Relaxed structures: Fm-3m TiN(100) on P-3m1 BaMg2Bi2(0001)

12 cells of TiN(100) on 5 of BaMg2Bi2(0001), with [001] along [1-100]; the film is strained by −0.5% and −4.3% in the plane and +1.1% along its normal. The learned potential PET-MAD placed the film on the substrate, for up to three pairs of terminations. DFT then relaxed up to 6 Å on each side of the interface, with the rest of the substrate held and the rest of the film rigid, and the same atoms of each slab alone.

The interface (15 Ba, 30 Bi, 30 Mg, 72 N and 72 Ti atoms), relaxed in r2SCAN+rVV10:
219
Lattice="0 8.4186 0 -12.1512 -4.2093 0 0 0 50.4" pbc="T T F"
Mg -9.724 -2.804 7.345
Mg -7.294 1.406 7.345
Mg -2.433 1.406 7.345
Mg -4.864 5.615 7.345
Mg -0.003 5.615 7.345
Bi -7.291 -1.402 7.897
Bi -9.722 2.807 7.897
Bi -4.861 2.807 7.897
Bi -0.001 2.807 7.897
Bi -2.431 7.017 7.897
Ba -12.149 -4.205 10.198
Ba -9.718 0.004 10.198
Ba -4.858 0.004 10.198
Ba -7.288 4.213 10.198
Ba -2.428 4.213 10.198
Bi -9.721 -2.806 12.401
Bi -7.291 1.403 12.401
Bi -2.43 1.403 12.401
Bi -4.861 5.612 12.401
Bi 0 5.612 12.401
Mg -7.291 -1.403 13.332
Mg -9.721 2.806 13.332
Mg -4.861 2.806 13.332
Mg 0 2.806 13.332
Mg -2.43 7.016 13.332
Mg -9.721 -2.806 15.347
Mg -7.291 1.403 15.347
Mg -2.43 1.403 15.347
Mg -4.861 5.612 15.347
Mg 0 5.612 15.347
Bi -7.291 -1.403 16.279
Bi -9.721 2.806 16.279
Bi -4.861 2.806 16.279
Bi 0 2.806 16.279
Bi -2.43 7.016 16.279
Ba -9.721 0 18.464
Ba -4.861 0 18.464
Ba 0 0 18.464
Ba -7.291 4.209 18.464
Ba -2.43 4.209 18.464
Bi -9.721 -2.806 20.649
Bi -7.291 1.403 20.649
Bi -2.43 1.403 20.649
Bi -4.861 5.612 20.649
Bi 0 5.612 20.649
Mg -7.291 -1.403 21.581
Mg -9.721 2.806 21.581
Mg -4.861 2.806 21.581
Mg 0 2.806 21.581
Mg -2.43 7.016 21.581
Mg -9.721 -2.806 23.595
Mg -7.291 1.403 23.595
Mg -2.43 1.403 23.595
Mg -4.861 5.612 23.595
Mg 0 5.612 23.595
Bi -7.291 -1.403 24.527
Bi -9.721 2.806 24.527
Bi -4.861 2.806 24.527
Bi 0 2.806 24.527
Bi -2.43 7.016 24.527
Ba -9.722 -0.002 26.674
Ba -4.837 0.016 26.746
Ba -0.015 0.008 26.703
Ba -7.277 4.218 26.703
Ba -2.456 4.225 26.744
Bi -12.076 1.422 28.87
Bi -7.371 1.421 28.873
Bi -9.722 -2.83 29.011
Bi -2.538 1.442 29.104
Bi -4.757 5.649 29.094
Mg -7.228 -1.399 29.439
Mg -0.065 2.811 29.438
Mg -9.725 2.816 29.888
Mg -5.181 2.867 29.9
Mg -2.118 7.075 29.898
N -9.725 2.794 32.071
N -5.644 2.802 32.081
N -1.654 7.013 32.081
N -11.755 -3.506 32.262
N -9.724 -1.385 32.303
N -5.692 -1.389 32.277
N -11.742 0.69 32.327
N -7.706 0.691 32.328
N -3.664 0.688 32.32
Ti -1.631 0.744 32.329
Ti -7.68 2.786 32.35
N -1.605 2.82 32.279
N -7.694 4.911 32.261
N -3.634 4.895 32.319
Ti -9.725 4.98 32.309
Ti -5.667 4.955 32.332
Ti -9.724 0.649 32.427
Ti -5.684 0.665 32.405
Ti -11.77 2.782 32.35
Ti -3.606 2.796 32.422
Ti -1.612 4.88 32.406
Ti -3.691 6.993 32.423
Ti -11.74 -1.394 32.471
Ti -7.71 -1.403 32.472
Ti -11.753 -3.539 34.44
N -11.749 -1.402 34.431
N -7.7 -1.405 34.431
N -9.724 0.697 34.417
N -5.673 0.697 34.414
N -1.624 0.7 34.396
N -11.751 2.804 34.379
Ti -9.725 2.832 34.397
N -7.699 2.804 34.379
Ti -5.674 2.813 34.412
N -3.649 2.805 34.42
N -9.725 4.911 34.382
Ti -7.697 4.877 34.441
N -5.674 4.908 34.391
N -1.624 4.908 34.409
N -3.649 7.008 34.42
Ti -1.625 7.04 34.411
Ti -9.725 -1.431 34.489
Ti -5.675 -1.411 34.467
Ti -11.749 0.726 34.481
Ti -7.698 0.726 34.48
Ti -3.647 0.695 34.462
Ti -1.623 2.782 34.467
Ti -3.651 4.902 34.465
Ti -11.748 -1.395 36.54
Ti -7.701 -1.403 36.541
Ti -9.725 0.692 36.529
Ti -5.675 0.696 36.528
Ti -1.622 0.702 36.519
Ti -11.749 2.792 36.498
Ti -7.701 2.798 36.499
Ti -3.649 2.81 36.523
Ti -9.725 4.915 36.508
Ti -5.675 4.911 36.515
Ti -1.624 4.905 36.527
Ti -3.649 7.005 36.522
N -11.749 -3.515 36.576
N -9.724 -1.411 36.601
N -5.673 -1.407 36.592
N -11.75 0.703 36.595
N -7.699 0.703 36.594
N -3.648 0.699 36.587
N -9.725 2.807 36.561
N -5.678 2.803 36.566
N -1.625 2.798 36.592
N -7.701 4.903 36.577
N -3.65 4.908 36.589
N -1.621 7.017 36.565
Ti -11.75 -3.51 38.703
N -11.749 -1.406 38.671
Ti -9.725 -1.405 38.703
N -7.699 -1.406 38.671
Ti -5.674 -1.405 38.703
Ti -11.75 0.7 38.703
N -9.724 0.699 38.671
Ti -7.699 0.7 38.703
N -5.673 0.699 38.671
Ti -3.649 0.7 38.703
N -1.623 0.699 38.671
N -11.749 2.804 38.671
Ti -9.725 2.804 38.703
N -7.699 2.804 38.671
Ti -5.674 2.804 38.703
N -3.648 2.804 38.671
Ti -1.624 2.804 38.703
N -9.724 4.908 38.671
Ti -7.699 4.909 38.703
N -5.673 4.908 38.671
Ti -3.649 4.909 38.703
N -1.623 4.908 38.671
N -3.648 7.013 38.671
Ti -1.624 7.014 38.703
N -11.751 -3.512 40.819
Ti -11.752 -1.408 40.796
N -9.726 -1.408 40.819
Ti -7.702 -1.408 40.796
N -5.675 -1.408 40.819
N -11.751 0.697 40.819
Ti -9.727 0.697 40.796
N -7.7 0.697 40.819
Ti -5.677 0.697 40.796
N -3.65 0.697 40.819
Ti -1.626 0.697 40.796
Ti -11.752 2.801 40.796
N -9.726 2.802 40.819
Ti -7.702 2.801 40.796
N -5.675 2.802 40.819
Ti -3.651 2.801 40.796
N -1.625 2.802 40.819
Ti -9.727 4.906 40.796
N -7.7 4.906 40.819
Ti -5.677 4.906 40.796
N -3.65 4.906 40.819
Ti -1.626 4.906 40.796
Ti -3.651 7.011 40.796
N -1.625 7.011 40.819
Ti -11.751 -3.513 42.824
Ti -9.725 -1.408 42.824
Ti -5.675 -1.408 42.824
Ti -11.751 0.697 42.824
Ti -7.7 0.697 42.824
Ti -3.65 0.697 42.824
Ti -9.725 2.801 42.824
Ti -5.675 2.801 42.824
Ti -1.625 2.801 42.824
Ti -7.7 4.906 42.824
Ti -3.65 4.906 42.824
Ti -1.625 7.011 42.824
N -11.75 -1.405 43.037
N -7.7 -1.405 43.037
N -9.725 0.7 43.037
N -5.674 0.7 43.037
N -1.624 0.7 43.037
N -11.75 2.804 43.037
N -7.7 2.804 43.037
N -3.649 2.804 43.037
N -9.725 4.909 43.037
N -5.674 4.909 43.037
N -1.624 4.909 43.037
N -3.649 7.014 43.037

The strained slab of Fm-3m TiN(100) alone (72 N and 72 Ti atoms), relaxed in r2SCAN+rVV10:
144
Lattice="0 8.4186 0 -12.1512 -4.2093 0 0 0 24" pbc="T T F"
N -11.748 -3.503 6.612
N -9.723 -1.399 6.612
N -5.672 -1.399 6.612
N -11.748 0.706 6.612
N -7.698 0.706 6.612
N -3.647 0.706 6.612
N -9.723 2.811 6.612
N -5.672 2.811 6.612
N -1.622 2.811 6.612
N -7.698 4.915 6.612
N -3.647 4.916 6.612
N -1.622 7.02 6.612
Ti -11.748 -1.399 6.804
Ti -7.698 -1.398 6.804
Ti -9.723 0.706 6.804
Ti -5.672 0.706 6.804
Ti -1.622 0.706 6.804
Ti -11.748 2.811 6.804
Ti -7.698 2.811 6.804
Ti -3.647 2.811 6.804
Ti -9.723 4.915 6.804
Ti -5.672 4.915 6.804
Ti -1.622 4.915 6.804
Ti -3.647 7.02 6.804
Ti -11.748 -3.503 8.849
N -11.748 -1.398 8.79
Ti -9.723 -1.399 8.849
N -7.698 -1.398 8.79
Ti -5.673 -1.398 8.849
Ti -11.748 0.706 8.849
N -9.723 0.706 8.79
Ti -7.698 0.706 8.849
N -5.672 0.706 8.79
Ti -3.647 0.706 8.849
N -1.622 0.706 8.79
N -11.748 2.811 8.79
Ti -9.723 2.811 8.849
N -7.698 2.811 8.79
Ti -5.673 2.811 8.849
N -3.647 2.811 8.79
Ti -1.622 2.811 8.849
N -9.723 4.915 8.79
Ti -7.698 4.916 8.849
N -5.672 4.915 8.79
Ti -3.647 4.916 8.849
N -1.622 4.915 8.79
N -3.647 7.02 8.79
Ti -1.622 7.02 8.849
Ti -11.748 -1.398 10.898
Ti -7.698 -1.399 10.898
Ti -9.723 0.706 10.898
Ti -5.673 0.706 10.898
Ti -1.622 0.706 10.898
Ti -11.748 2.811 10.898
Ti -7.698 2.811 10.898
Ti -3.647 2.811 10.898
Ti -9.723 4.915 10.898
Ti -5.673 4.915 10.898
Ti -1.622 4.915 10.898
Ti -3.647 7.02 10.898
N -11.748 -3.503 10.969
N -9.723 -1.398 10.969
N -5.673 -1.399 10.969
N -11.748 0.706 10.969
N -7.698 0.706 10.969
N -3.647 0.706 10.969
N -9.723 2.811 10.969
N -5.673 2.811 10.969
N -1.622 2.811 10.969
N -7.698 4.916 10.969
N -3.647 4.916 10.969
N -1.622 7.02 10.969
Ti -11.748 -3.503 13.086
N -11.748 -1.399 13.053
Ti -9.723 -1.398 13.086
N -7.697 -1.399 13.053
Ti -5.673 -1.398 13.086
Ti -11.748 0.707 13.086
N -9.722 0.706 13.053
Ti -7.698 0.707 13.086
N -5.672 0.706 13.053
Ti -3.647 0.707 13.086
N -1.622 0.706 13.053
N -11.748 2.811 13.053
Ti -9.723 2.811 13.086
N -7.697 2.81 13.053
Ti -5.673 2.811 13.086
N -3.647 2.811 13.053
Ti -1.622 2.811 13.086
N -9.722 4.915 13.053
Ti -7.698 4.916 13.086
N -5.672 4.915 13.053
Ti -3.647 4.916 13.086
N -1.622 4.915 13.053
N -3.647 7.02 13.053
Ti -1.622 7.021 13.086
N -11.749 -3.505 15.201
Ti -11.751 -1.401 15.179
N -9.724 -1.401 15.201
Ti -7.7 -1.401 15.179
N -5.674 -1.401 15.201
N -11.749 0.704 15.201
Ti -9.726 0.704 15.179
N -7.699 0.704 15.201
Ti -5.675 0.704 15.179
N -3.649 0.704 15.201
Ti -1.625 0.704 15.179
Ti -11.751 2.808 15.179
N -9.724 2.809 15.201
Ti -7.7 2.808 15.179
N -5.674 2.809 15.201
Ti -3.65 2.808 15.179
N -1.623 2.809 15.201
Ti -9.726 4.913 15.179
N -7.699 4.913 15.201
Ti -5.675 4.913 15.179
N -3.649 4.913 15.201
Ti -1.625 4.913 15.179
Ti -3.65 7.018 15.179
N -1.623 7.018 15.201
Ti -11.749 -3.506 17.207
Ti -9.724 -1.401 17.207
Ti -5.673 -1.401 17.207
Ti -11.749 0.704 17.207
Ti -7.699 0.704 17.207
Ti -3.648 0.704 17.207
Ti -9.724 2.808 17.207
Ti -5.673 2.808 17.207
Ti -1.623 2.808 17.207
Ti -7.699 4.913 17.207
Ti -3.648 4.913 17.207
Ti -1.623 7.018 17.207
N -11.748 -1.398 17.42
N -7.698 -1.398 17.42
N -9.723 0.707 17.42
N -5.673 0.707 17.42
N -1.623 0.707 17.42
N -11.748 2.811 17.42
N -7.698 2.811 17.42
N -3.648 2.811 17.42
N -9.723 4.916 17.42
N -5.673 4.916 17.42
N -1.623 4.916 17.42
N -3.648 7.021 17.42
